Relaxed structures: I-42d AgAlTe2(103) on P63/mmc WSe2(0001)

1 cell of AgAlTe2(103) on 8 of WSe2(0001), with [010] along [11-20]; the film is strained by +4.1% and +1.6% in the plane and −2.9% along its normal. The learned potential PET-MAD placed the film on the substrate, for up to three pairs of terminations. DFT then relaxed up to 6 Å on each side of the interface, with the rest of the substrate held and the rest of the film rigid, and the same atoms of each slab alone.

The interface (12 Ag, 12 Al, 64 Se, 24 Te and 32 W atoms), relaxed in r2SCAN+rVV10:
144
Lattice="-6.5986 0 0 3.2993 -11.4292 0 0 0 60.48" pbc="T T F"
Se -1.643 -10.484 7.518
Se 1.656 -10.484 7.518
Se -3.293 -7.626 7.518
Se 0.006 -7.626 7.518
Se -4.942 -4.769 7.518
Se -1.643 -4.769 7.518
Se -3.293 -1.912 7.518
Se 0.006 -1.912 7.518
W -3.296 -9.531 9.181
W 0.004 -9.531 9.181
W -1.646 -6.674 9.181
W 1.653 -6.674 9.181
W -3.296 -3.817 9.181
W 0.004 -3.817 9.181
W -4.945 -0.959 9.181
W -1.646 -0.959 9.181
Se -1.646 -10.484 10.842
Se 1.654 -10.484 10.842
Se -3.296 -7.627 10.842
Se 0.004 -7.627 10.842
Se -4.945 -4.769 10.842
Se -1.646 -4.769 10.842
Se -3.296 -1.912 10.842
Se 0.004 -1.912 10.842
Se -3.299 -9.524 14.158
Se 0 -9.524 14.158
Se -1.65 -6.667 14.158
Se 1.65 -6.667 14.158
Se -3.299 -3.81 14.158
Se 0 -3.81 14.158
Se -4.949 -0.952 14.158
Se -1.65 -0.952 14.158
W -1.65 -10.477 15.824
W 1.65 -10.477 15.824
W -3.299 -7.619 15.824
W 0 -7.619 15.824
W -4.949 -4.762 15.824
W -1.65 -4.762 15.824
W -3.299 -1.905 15.824
W 0 -1.905 15.824
Se -3.299 -9.524 17.49
Se 0 -9.524 17.49
Se -1.65 -6.667 17.49
Se 1.65 -6.667 17.49
Se -3.299 -3.81 17.49
Se 0 -3.81 17.49
Se -4.949 -0.952 17.49
Se -1.65 -0.952 17.49
Se -1.65 -10.477 20.699
Se 1.65 -10.477 20.699
Se -3.299 -7.619 20.699
Se 0 -7.619 20.699
Se -4.949 -4.762 20.699
Se -1.65 -4.762 20.699
Se -3.299 -1.905 20.699
Se 0 -1.905 20.699
W -3.299 -9.524 22.366
W 0 -9.524 22.366
W -1.65 -6.667 22.366
W 1.65 -6.667 22.366
W -3.299 -3.81 22.366
W 0 -3.81 22.366
W -4.949 -0.952 22.366
W -1.65 -0.952 22.366
Se -1.65 -10.477 24.032
Se 1.65 -10.477 24.032
Se -3.299 -7.619 24.032
Se 0 -7.619 24.032
Se -4.949 -4.762 24.032
Se -1.65 -4.762 24.032
Se -3.299 -1.905 24.032
Se 0 -1.905 24.032
Se -3.335 -9.491 27.325
Se -0.038 -9.489 27.342
Se -1.682 -6.639 27.329
Se 1.608 -6.642 27.327
Se -3.336 -3.793 27.308
Se -0.037 -3.784 27.314
Se -4.993 -0.911 27.302
Se -1.69 -0.915 27.303
W -1.694 -10.453 28.996
W 1.619 -10.448 28.992
W -3.335 -7.585 28.991
W -0.037 -7.581 29.006
W -4.985 -4.733 28.985
W -1.687 -4.73 28.99
W -3.349 -1.881 28.956
W -0.037 -1.87 28.969
Se -3.339 -3.77 30.649
Se -0.033 -3.765 30.64
Se -4.985 -0.936 30.648
Se -1.708 -0.946 30.616
Se -3.335 -9.485 30.657
Se -0.033 -9.5 30.667
Se -1.692 -6.628 30.667
Se 1.617 -6.627 30.668
Ag 0.528 -9.781 33.482
Te -0.683 -0.021 33.664
Te -0.93 -4.578 34.106
Ag -2.042 -2.148 34.759
Te -1.225 -8.669 35.276
Al -2.203 -6.263 35.428
Al -2.783 -10.795 35.808
Te -4.398 -1.423 36.177
Ag 0.333 -3.572 36.376
Te -4.241 -5.799 36.955
Ag 0.622 -8.026 37.329
Te 2.198 -10.3 37.823
Al -2.766 -0.913 38.173
Te -1.278 -3.053 38.63
Al -2.712 -5.235 39.065
Te -1.087 -7.289 39.493
Ag -2.68 -9.578 39.9
Te -4.226 -0.33 40.276
Ag 0.621 -2.512 40.645
Te -4.391 -4.805 41.054
Al 0.583 -6.861 41.489
Te 2.022 -9.04 41.92
Al 0.587 -11.223 42.355
Te -1.087 -1.848 42.783
Ag -2.68 -4.137 43.19
Te -0.927 -6.318 43.567
Ag -2.678 -8.5 43.935
Te -1.092 -10.793 44.345
Al -6.016 -1.419 44.779
Te -4.577 -3.599 45.211
Al 0.587 -5.782 45.646
Te 2.212 -7.836 46.074
Ag 0.619 -10.125 46.481
Te -0.927 -0.876 46.857
Ag -2.678 -3.059 47.226
Te -1.086 -5.349 47.645
Al -2.751 -7.381 48.075
Te -1.232 -9.514 48.49
Al -6.035 -0.185 48.932
Te -4.501 -2.359 49.321
Ag 0.607 -4.719 49.841
Te -4.212 -6.868 50.187
Al -2.307 -2.067 50.611
Ag 0.384 -9.024 50.745
Te 2.211 -11.263 50.931
Al -2.102 -6.401 51.65
Te -1.188 -3.969 51.928
Te -0.888 -8.063 52.979

The strained slab of I-42d AgAlTe2(103) alone (12 Ag, 12 Al and 24 Te atoms), relaxed in r2SCAN+rVV10:
48
Lattice="-6.5986 0 0 3.2993 -11.4292 0 0 0 33.6" pbc="T T F"
Te 2.604 -11.307 7.057
Te -0.94 -4.443 7.685
Ag -1.982 -1.971 8.31
Ag 1.001 -9.63 8.357
Te -1.424 -8.554 8.791
Al -2.206 -6.095 9.045
Al -2.813 -10.822 9.255
Te -4.377 -1.387 9.72
Ag 0.382 -3.554 9.964
Te -4.287 -5.777 10.551
Ag 0.559 -8.085 10.809
Te 2.219 -10.323 11.355
Al -2.775 -0.909 11.736
Te -1.282 -3.044 12.192
Al -2.717 -5.226 12.627
Te -1.092 -7.281 13.055
Ag -2.685 -9.57 13.462
Te -4.231 -0.321 13.838
Ag 0.616 -2.504 14.207
Te -4.396 -4.797 14.616
Al 0.578 -6.852 15.051
Te 2.017 -9.032 15.482
Al 0.582 -11.214 15.917
Te -1.092 -1.84 16.345
Ag -2.685 -4.128 16.752
Te -0.932 -6.309 17.129
Ag -2.683 -8.492 17.497
Te -1.097 -10.785 17.907
Al -6.021 -1.411 18.341
Te -4.582 -3.591 18.773
Al 0.582 -5.773 19.208
Te 2.207 -7.827 19.636
Ag 0.614 -10.117 20.043
Te -0.932 -0.868 20.419
Ag -2.683 -3.05 20.788
Te -1.091 -5.341 21.207
Al -2.756 -7.372 21.637
Te -1.237 -9.506 22.052
Al -6.04 -0.177 22.494
Te -4.506 -2.351 22.883
Ag 0.602 -4.711 23.403
Te -4.217 -6.86 23.749
Al -2.312 -2.059 24.172
Ag 0.379 -9.016 24.307
Te 2.207 -11.255 24.493
Al -2.107 -6.393 25.212
Te -1.193 -3.96 25.49
Te -0.893 -8.055 26.541

The interface (12 Ag, 12 Al, 64 Se, 24 Te and 32 W atoms), relaxed in r2SCAN+rVV10:
144
Lattice="-6.5986 0 0 3.2993 -11.4292 0 0 0 60.48" pbc="T T F"
Se -1.643 -10.484 7.599
Se 1.656 -10.484 7.599
Se -3.293 -7.626 7.599
Se 0.006 -7.626 7.599
Se -4.942 -4.769 7.599
Se -1.643 -4.769 7.599
Se -3.293 -1.912 7.599
Se 0.006 -1.912 7.599
W -3.296 -9.531 9.262
W 0.004 -9.531 9.262
W -1.646 -6.674 9.262
W 1.653 -6.674 9.262
W -3.296 -3.817 9.262
W 0.004 -3.817 9.262
W -4.945 -0.959 9.262
W -1.646 -0.959 9.262
Se -1.646 -10.484 10.923
Se 1.654 -10.484 10.923
Se -3.296 -7.627 10.923
Se 0.004 -7.627 10.923
Se -4.945 -4.769 10.923
Se -1.646 -4.769 10.923
Se -3.296 -1.912 10.923
Se 0.004 -1.912 10.923
Se -3.299 -9.524 14.239
Se 0 -9.524 14.239
Se -1.65 -6.667 14.239
Se 1.65 -6.667 14.239
Se -3.299 -3.81 14.239
Se 0 -3.81 14.239
Se -4.949 -0.952 14.239
Se -1.65 -0.952 14.239
W -1.65 -10.477 15.905
W 1.65 -10.477 15.905
W -3.299 -7.619 15.905
W 0 -7.619 15.905
W -4.949 -4.762 15.905
W -1.65 -4.762 15.905
W -3.299 -1.905 15.905
W 0 -1.905 15.905
Se -3.299 -9.524 17.571
Se 0 -9.524 17.571
Se -1.65 -6.667 17.571
Se 1.65 -6.667 17.571
Se -3.299 -3.81 17.571
Se 0 -3.81 17.571
Se -4.949 -0.952 17.571
Se -1.65 -0.952 17.571
Se -1.65 -10.477 20.781
Se 1.65 -10.477 20.781
Se -3.299 -7.619 20.781
Se 0 -7.619 20.781
Se -4.949 -4.762 20.781
Se -1.65 -4.762 20.781
Se -3.299 -1.905 20.781
Se 0 -1.905 20.781
W -3.299 -9.524 22.447
W 0 -9.524 22.447
W -1.65 -6.667 22.447
W 1.65 -6.667 22.447
W -3.299 -3.81 22.447
W 0 -3.81 22.447
W -4.949 -0.952 22.447
W -1.65 -0.952 22.447
Se -1.65 -10.477 24.113
Se 1.65 -10.477 24.113
Se -3.299 -7.619 24.113
Se 0 -7.619 24.113
Se -4.949 -4.762 24.113
Se -1.65 -4.762 24.113
Se -3.299 -1.905 24.113
Se 0 -1.905 24.113
Se -3.341 -9.527 27.407
Se -0.047 -9.528 27.407
Se -1.694 -6.668 27.401
Se 1.607 -6.679 27.392
Se -3.338 -3.804 27.391
Se -0.047 -3.804 27.393
Se -4.994 -0.953 27.412
Se -1.692 -0.951 27.408
W -4.991 -4.769 29.043
W -1.695 -10.479 29.077
W 1.606 -10.473 29.072
W -3.343 -7.62 29.07
W -0.044 -7.618 29.067
W -1.693 -4.761 29.063
W -3.342 -1.906 29.073
W -0.045 -1.907 29.077
Se -3.343 -9.52 30.74
Se -0.047 -9.518 30.735
Se -1.694 -6.662 30.736
Se 1.605 -6.661 30.73
Se -3.355 -3.821 30.719
Se -0.029 -3.825 30.718
Se -4.992 -0.957 30.749
Se -1.695 -0.947 30.737
Te -1.604 -3.178 33.81
Te 1.394 -10.34 34.344
Al -2.784 -1.319 34.867
Te 1.676 -6.257 35.351
Al 0.325 -8.425 35.692
Ag 0.033 -4.047 35.848
Te -4.941 -1.692 36.274
Ag 3.096 -10.999 36.483
Te -1.84 -8.734 37.039
Al -3.388 -6.572 37.468
Te -1.915 -4.461 37.925
Al -3.426 -2.318 38.322
Te -1.761 -0.29 38.749
Ag -0.053 -9.444 39.161
Te 1.7 -7.264 39.538
Ag -0.051 -5.081 39.906
Te -5.064 -2.788 40.316
Al -0.089 -0.733 40.75
Te -1.95 -9.982 41.182
Al -3.384 -7.8 41.617
Te -1.76 -5.745 42.045
Ag -3.353 -3.456 42.452
Te -1.599 -1.276 42.828
Ag -0.051 -10.522 43.197
Te 1.535 -8.229 43.606
Al -0.089 -6.174 44.04
Te -5.249 -3.994 44.472
Al -0.085 -1.812 44.907
Te -1.76 -11.187 45.335
Ag -3.353 -8.898 45.742
Te -1.599 -6.717 46.119
Ag -3.35 -4.535 46.487
Te -1.764 -2.241 46.897
Al -3.389 -0.186 47.331
Te 1.35 -9.435 47.763
Al -0.142 -7.303 48.211
Te -5.042 -5.303 48.588
Ag -0.019 -3.035 49.072
Te -4.965 -0.716 49.397
Ag -3.569 -9.968 49.983
Te -1.757 -7.767 50.221
Al -3.476 -5.761 50.679
Al -2.916 -1.03 50.948
Te -2.069 -3.486 50.997
Ag 0.607 -8.332 51.666
Ag 0.248 -4.619 51.759
Te 1.66 -10.811 52.291
Te -4.606 -6.263 52.899

The strained slab of I-42d AgAlTe2(103) alone (12 Ag, 12 Al and 24 Te atoms), relaxed in r2SCAN+rVV10:
48
Lattice="-6.5986 0 0 3.2993 -11.4292 0 0 0 33.6" pbc="T T F"
Te -1.503 -3.006 7.047
Te 1.444 -10.339 8.097
Al -2.734 -1.363 8.379
Te 1.548 -6.2 9.079
Ag -0.274 -3.951 9.294
Al 0.328 -8.436 9.419
Te -4.865 -1.799 9.837
Ag -3.373 -11.097 10.166
Te -1.872 -8.733 10.701
Al -3.41 -6.556 11.098
Te -1.897 -4.459 11.547
Al -3.414 -2.323 11.955
Te -1.747 -0.292 12.382
Ag -0.045 -9.438 12.8
Te 1.708 -7.257 13.177
Ag -0.043 -5.075 13.545
Te -5.056 -2.781 13.954
Al -0.081 -0.726 14.389
Te -1.942 -9.975 14.82
Al -3.376 -7.793 15.255
Te -1.751 -5.739 15.683
Ag -3.345 -3.45 16.091
Te -1.591 -1.269 16.467
Ag -0.043 -10.516 16.835
Te 1.543 -8.223 17.245
Al -0.081 -6.167 17.679
Te -5.241 -3.987 18.111
Al -0.077 -1.805 18.546
Te -1.752 -11.18 18.974
Ag -3.345 -8.891 19.381
Te -1.591 -6.71 19.758
Ag -3.342 -4.528 20.126
Te -1.756 -2.235 20.535
Al -3.381 -0.179 20.97
Te 1.358 -9.429 21.401
Al -0.134 -7.296 21.85
Te -5.034 -5.297 22.227
Ag -0.011 -3.028 22.71
Te -4.957 -0.709 23.036
Ag -3.561 -9.962 23.622
Te -1.749 -7.76 23.86
Al -3.468 -5.755 24.318
Te -2.061 -3.479 24.636
Al -2.908 -1.023 24.586
Ag 0.615 -8.326 25.305
Ag 0.256 -4.612 25.398
Te 1.668 -10.804 25.93
Te -4.598 -6.257 26.538
